Relaxed surfaces of NbLiB4 (P6/mmm)

Miller indices refer to the conventional cell with roughly a = 3.1 Å, c = 6.8 Å. A slab's termination, or an adsorbate's site, needn't be the most stable one. Unless it was free, the lattice is the bulk crystal's, which may come from another functional.

A (0001) slab (16 B, 4 Li and 4 Nb atoms), relaxed in r2SCAN:
24
Lattice="3.0247 0 0 0 5.2389 0 0 0 28.8608" pbc="T T F"
Li 0 0 7.825
B 1.512 0.881 9.216
B 0 1.751 9.231
B 0 3.488 9.231
B 1.512 4.358 9.216
Nb 0 0 10.911
Nb 1.512 2.619 10.889
B 1.512 0.876 12.581
B 0 1.748 12.591
B 0 3.491 12.591
B 1.512 4.363 12.581
Li 0 0 14.438
Li 1.512 2.619 14.423
B 1.512 0.871 16.27
B 0 1.743 16.279
B 0 3.495 16.279
B 1.512 4.368 16.27
Nb 1.512 2.619 17.95
Nb 0 0 17.971
B 1.512 0.868 19.63
B 0 1.739 19.645
B 0 3.5 19.645
B 1.512 4.371 19.63
Li 1.512 2.619 21.036

A (0001) slab (8 B, 2 Li and 2 Nb atoms), relaxed in r2SCAN with the first 6 atoms held:
12
Lattice="3.0247 0 0 -1.5123 2.6195 0 0 0 27.0217" pbc="T T F"
B 1.512 0.873 10.752
B 0 1.746 10.752
Li 0 0 12.591
B 1.512 0.873 14.43
B 0 1.746 14.43
Nb 0 0 16.112
B 1.512 0.873 7.457
B 0 1.746 7.457
Nb 0 0 9.069
B 1.512 0.873 17.8
B 0 1.746 17.8
Li 0 0 19.233
